Relaxed structures from a DFT study of the ligand transfer F* + AlCl(CH3)2 → CH3* + AlFCl(CH3), which hands CH3 to a top Hf atom (originally bonded to 6 F) on amorphous HfOF2

They can include metastable forms and reference structures, such as a clean host or a free molecule. Learned potentials proposed many of the starting structures, and made any amorphous part.

A slab (CF51H3Hf26O26), relaxed in r2SCAN+rVV10 with the first 36 atoms held:
107
Lattice="11.8 0 0 0 11.8 0 0 0 32.5" pbc="T T F"
F 8.302 3.018 6
F 3.425 2.494 6.614
F 1.346 1.052 7.099
F 0.21 4.776 7.08
F 6.943 0.965 7.198
F 10.165 1.207 7.404
F 5.303 10.45 7.397
O 11.278 10.572 7.471
O 2.032 9.123 7.688
Hf 8.49 2.426 7.787
F 11.496 7.227 7.981
Hf 2.991 1.745 8.289
F 5.58 5.36 8.307
F 3.144 11.524 8.331
F 10.253 3.521 8.374
Hf 11.736 0.439 8.486
Hf 0.27 9.194 8.462
Hf 3.799 9.376 8.499
O 4.122 7.472 8.623
O 7.626 3.801 8.783
Hf 11.379 5.32 8.775
F 4.939 1.356 8.904
F 7.758 10.149 8.856
Hf 6.371 11.631 8.862
F 3.465 3.66 9.016
F 1.748 5.72 8.99
F 9.46 5.774 9.131
O 8.056 1.02 9.328
O 1.35 1.747 9.431
Hf 3.831 5.732 9.371
F 10.28 8.85 9.618
Hf 7.201 5.455 9.745
O 7.505 7.398 9.68
O 0.691 10.729 9.743
O 5.174 10.18 9.813
O 10.751 1.074 10.111
F 0.095 4.134 10.301
F 2.735 9.267 10.29
Hf 8.421 8.891 10.491
F 11.506 6.663 10.562
O 5.392 5.484 10.72
F 6.315 0.158 10.895
F 9.161 10.902 10.995
Hf 8.925 1.124 11.122
F 3.419 11.645 11.088
Hf 0.336 2.27 11.217
F 3.136 6.345 11.177
F 7.216 2.513 11.401
F 9.812 2.901 11.361
F 8.01 5.135 11.569
Hf 1.576 10.553 11.617
O 2.156 2.977 11.689
F 4.787 8.201 11.689
O 7.039 9.573 11.787
Hf 5.074 10.38 11.858
F 4.702 2.601 12.081
O 0.469 9.014 12.116
O 9.22 8.134 12.175
O 0.793 0.507 12.257
Hf 11.173 7.357 12.469
Hf 4.892 6.279 12.553
F 7.775 0.721 12.862
F 10.183 0.773 12.909
O 3.187 10.076 12.899
F 5.269 0.345 13.062
O 11.694 2.94 13.105
F 6.113 4.409 13.124
O 10.088 5.617 13.114
O 6.739 6.879 13.132
Hf 6.363 2.19 13.225
Hf 3.059 3.078 13.327
O 0.759 6.078 13.314
O 3.553 4.999 13.409
Hf 7.514 8.73 13.596
F 8.093 3.224 13.716
Hf 8.111 5.395 13.791
O 5.632 9.542 13.819
F 8.847 10.292 14.013
O 4.042 7.284 14.146
Hf 11.763 1.057 14.18
F 2.032 1.584 14.337
Hf 11.387 4.569 14.282
F 11.041 8.142 14.408
F 4.777 2.525 14.504
Hf 3.76 9.225 14.566
F 1.735 4.055 14.679
Hf 2.338 6.232 14.713
F 8.589 7.262 14.672
H 6.468 0.323 14.779
O 0.616 11.054 14.77
H 7.8 1.606 15.103
O 1.92 8.273 15.057
F 9.617 4.584 15.256
F 7.096 5.147 15.389
F 10.107 0.453 15.463
C 7.094 0.868 15.489
F 11.499 2.622 15.492
Hf 0.344 9.38 15.651
F 7.399 9.412 15.723
F 0.396 5.786 15.759
Hf 8.578 11.023 16.022
F 3.819 10.287 16.152
H 6.502 1.268 16.309
F 10.207 9.707 16.297
F 3.04 5.739 16.403
F 0.877 9.52 17.454
F 8.444 11.189 17.881
